Relaxed structures from a DFT study of these cases:
- an O vacancy with added H near the interface of amorphous Al2O3 on amorphous InGaZn4O7
- an O vacancy near the interface of amorphous Al2O3 on amorphous InGaZn4O7

They can include metastable forms and reference structures, such as a clean host or a free molecule. Learned potentials proposed many of the starting structures, and made any amorphous part.

A periodic cell (Al52Ga11In11O155Zn44), relaxed in r2SCAN:
273
Lattice="11 0 0 0 11 0 0 0 25.5228" pbc="T T T"
Al 3.585 1.326 0.038
Zn 3.511 4.394 0.08
Zn 0.521 1.321 0.214
O 5.504 3.957 0.175
Al 10.613 4.568 0.316
O 8.491 7.628 0.256
Zn 4.995 8.568 0.319
Zn 2.16 6.967 0.421
Ga 6.614 0.452 0.484
Zn 10.468 7.901 0.493
In 7.314 5.694 0.609
O 6.97 9.681 0.556
O 3.146 8.834 0.78
Zn 8.594 2.24 1.377
O 5.853 7.133 1.351
O 2.879 5.572 1.464
O 3.934 1.83 1.695
O 10.396 1.517 1.834
O 7.705 3.94 1.957
O 6.86 1.334 2.077
O 10.758 4.445 2.108
O 0.829 7.596 2.12
In 7.654 8.421 2.115
In 5.64 3.123 2.335
Zn 4.37 6.454 2.42
Zn 2.365 8.89 2.634
Zn 1.252 5.681 2.656
Zn 10.729 10.853 2.821
O 9.526 9.315 2.884
O 8.073 6.615 3.039
O 1.671 10.657 3.019
Ga 3.049 0.918 3.074
Zn 0.329 2.712 3.187
O 4.693 4.753 3.335
In 8.975 4.625 3.499
O 3.72 7.865 3.642
O 6.929 9.59 3.647
Zn 10.597 7.807 3.685
Zn 6.384 0.557 3.814
O 2.158 2.415 3.789
O 4.425 10.921 3.765
O 5.57 2.37 4.418
Zn 5.181 8.98 4.41
O 1.838 5.473 4.514
O 10.006 6.149 4.63
Ga 8.664 9.958 4.579
O 10.186 3.229 4.697
O 10.32 0.061 4.812
In 3.237 3.885 4.794
Zn 5.624 5.65 4.788
O 7.447 4.853 4.992
Ga 8.082 6.804 4.992
O 0.887 8.383 5.044
Zn 2.529 7.28 5.153
O 7.749 0.397 5.354
O 6.287 7.319 5.382
Zn 1.084 10.339 5.357
Zn 4.473 0.712 5.596
O 8.928 8.404 5.558
Zn 9.492 1.567 5.873
In 0.165 4.886 5.886
O 2.61 0.405 6.071
O 4.665 4.541 6.141
In 6.568 3.249 6.158
O 5.112 9.819 6.204
O 1.799 3.662 6.657
O 3.417 7.764 6.801
In 10.69 8.137 6.886
Zn 6.709 10.844 6.928
Zn 1.603 1.703 6.966
O 9.276 5.26 6.95
O 5.51 1.521 7.082
Zn 5.472 8.104 7.087
O 8.247 2.389 7.191
Zn 3.107 9.717 7.268
O 0.804 6.35 7.448
O 1.024 9.7 7.411
O 10.803 1.554 7.559
Zn 4.794 5.128 7.985
O 6.413 4.114 8.266
Zn 2.538 6.937 8.265
Zn 9.787 2.959 8.45
O 9.17 4.943 8.406
Ga 2.058 3.901 8.504
O 5.702 6.808 8.477
O 6.937 9.724 8.461
Zn 4.293 1.236 8.557
Zn 0.201 10.939 8.634
Zn 7.028 2.336 8.761
In 8.666 8.611 8.816
O 2.646 2.192 8.892
Zn 7.37 5.688 8.881
O 4.003 10.352 8.901
Zn 10.732 5.906 9.042
O 3.219 5.167 9.13
O 0.487 4.043 9.451
O 9.659 10.296 9.727
O 5.744 1.459 9.931
O 2.558 7.754 9.964
O 8.687 2.261 10.065
Zn 5.889 10.306 10.057
O 7.732 7.16 10.204
O 1.311 0.033 10.254
Zn 5.7 7.42 10.321
O 10.667 7.075 10.515
In 3.001 9.704 10.644
Ga 8.71 0.5 10.789
In 2.21 1.779 10.983
Zn 3.592 5.167 11.181
Ga 1.317 7.332 11.225
O 4.939 8.939 11.239
Ga 5.423 2.45 11.42
Ga 8.39 3.498 11.428
O 6.622 3.897 11.395
Zn 0.473 4.449 11.408
Zn 10.912 10.064 11.385
O 7.255 10.663 11.426
O 3.766 3.248 11.574
O 9.57 4.854 11.674
Zn 9.018 7.103 11.666
O 3.582 0.403 11.815
O 5.065 6.234 11.858
O 9.944 0.559 12.141
O 1.833 5.756 12.108
O 1.324 8.936 12.104
O 0.822 2.728 12.228
O 9.443 8.762 12.644
Zn 6.487 5.345 12.784
Zn 4.798 7.904 12.941
O 8.461 2.541 13.032
Zn 7.794 9.715 13.005
O 5.642 1.654 13.183
Ga 10.275 2.034 13.202
Al 4.15 0.538 13.446
O 8.069 6.289 13.517
Zn 9.742 5.354 13.669
Zn 0.051 8.649 13.678
O 3.077 7.535 13.867
Zn 4.331 3.27 14.043
Al 2.066 6.072 14.038
O 6.413 8.371 14.074
Ga 7.071 2.401 14.219
Zn 1.649 2.683 14.172
O 0.253 6.701 14.171
O 6.216 4.106 14.337
O 2.763 4.421 14.258
O 4.263 9.974 14.327
O 3.234 1.639 14.364
O 10.502 3.774 14.355
O 0.241 1.292 14.513
O 7.23 10.699 14.623
Al 7.625 7.332 14.922
Al 2.893 8.916 14.941
O 1.273 9.639 14.87
Al 5.827 9.772 15.245
Al 0.389 10.999 15.605
O 7.79 1.899 15.839
O 9.107 7.816 15.805
Al 8.14 0.192 16.023
O 4.345 5.707 16.009
O 1.814 6.025 15.959
Al 0.169 6.739 16.011
O 9.722 10.425 15.97
Al 10.749 3.785 16.085
Al 2.975 4.435 16.15
Al 5.901 4.805 16.051
O 4.613 3.259 16.152
O 6.837 6.399 16.173
O 1.484 3.266 16.255
O 5.328 0.165 16.552
O 10.109 5.431 16.563
O 3.202 8.406 16.593
O 6.391 8.911 16.691
O 7.383 4.183 16.989
Al 9.74 8.96 16.973
O 0.885 0.533 17.125
Al 4.834 1.788 17.102
O 0.343 8.197 17.062
O 9.846 2.892 17.238
Al 3.505 6.502 17.402
Al 1.607 2.009 17.534
Al 8.561 5.38 17.524
Al 7.948 2.57 17.56
Al 6.414 7.461 17.772
Al 1.929 8.651 17.827
O 7.727 10.995 17.752
O 3.277 1.537 17.929
O 3.052 4.732 17.928
Al 6.064 10.248 17.981
O 6.157 2.34 18.213
O 5.026 6.54 18.415
O 7.779 6.609 18.543
O 2.413 7.194 18.628
O 9.47 9.416 18.669
O 2.221 10.024 18.848
O 1.084 2.944 18.93
O 8.784 1.898 19.093
Al 10.195 3.075 19.099
O 9.155 4.573 19.082
O 5.936 8.812 19.059
Al 8.926 0.132 19.248
O 5.073 0.137 19.327
Al 3.312 0.351 19.254
Al 2.483 4.191 19.485
Al 5.71 3.089 19.726
O 6.429 4.685 20.046
O 3.908 3.089 20.093
O 1.098 5.291 20.069
Al 8.159 5.614 20.137
Al 5.163 5.922 20.065
O 0.706 8.401 20.149
Al 9.98 8.493 20.068
O 10.654 0.237 20.266
Al 1.99 6.955 20.333
Al 1.165 10.133 20.423
O 9.315 6.979 20.46
O 3.539 5.564 20.624
Al 4.994 8.638 20.553
O 7.735 10.79 20.56
O 2.422 0.417 20.797
Al 6.086 0.333 20.874
O 10.503 3.018 20.942
O 3.271 8.323 20.98
O 5.87 2.058 21.152
O 5.822 7.155 21.169
Al 0.531 4.358 21.429
Al 10.715 1.417 21.672
O 9.489 9.165 21.651
O 5.258 9.971 21.65
Al 4.203 2.603 21.833
O 2.148 3.748 22.041
O 8.34 5.522 22
O 1.793 6.622 22.141
Al 9.003 7.267 22.186
Al 8.371 10.45 22.239
O 0.918 10.05 22.372
O 9.209 1.092 22.528
Al 3.239 5.318 22.506
Al 2.312 0.302 22.596
O 3.924 1.13 22.779
O 4.655 4.055 22.792
Al 2.933 8.049 22.754
O 1.036 1.605 22.937
O 6.801 0.3 22.973
O 10.74 4.799 22.97
Al 5.931 7.202 23.049
O 7.608 7.888 23.02
O 4.171 6.806 23.146
Al 8.9 4.569 23.336
O 10.401 7.47 23.277
O 7.501 3.352 23.378
Al 10.581 9.281 23.385
Al 5.031 10.537 23.38
Al 7.86 1.638 23.528
O 3.224 9.819 23.487
Al 0.785 6.341 23.674
Al 1.616 3.25 23.782
O 8.919 9.892 23.913
Al 5.976 4.18 23.959
O 2.233 5.072 24.092
O 6.482 5.84 24.126
O 5.717 8.837 24.07
O 1.904 7.839 24.237
Al 7.675 8.811 24.579
O 3.005 2.736 24.771
Al 2.072 9.55 25.009
O 5.013 0.387 25.071
O 0.352 3.146 25.103
O 8.997 4.735 25.113
O 0.25 9.505 25.101
O 7.986 1.426 25.243
O 0.283 6.141 25.438
O 2.132 0.311 25.462
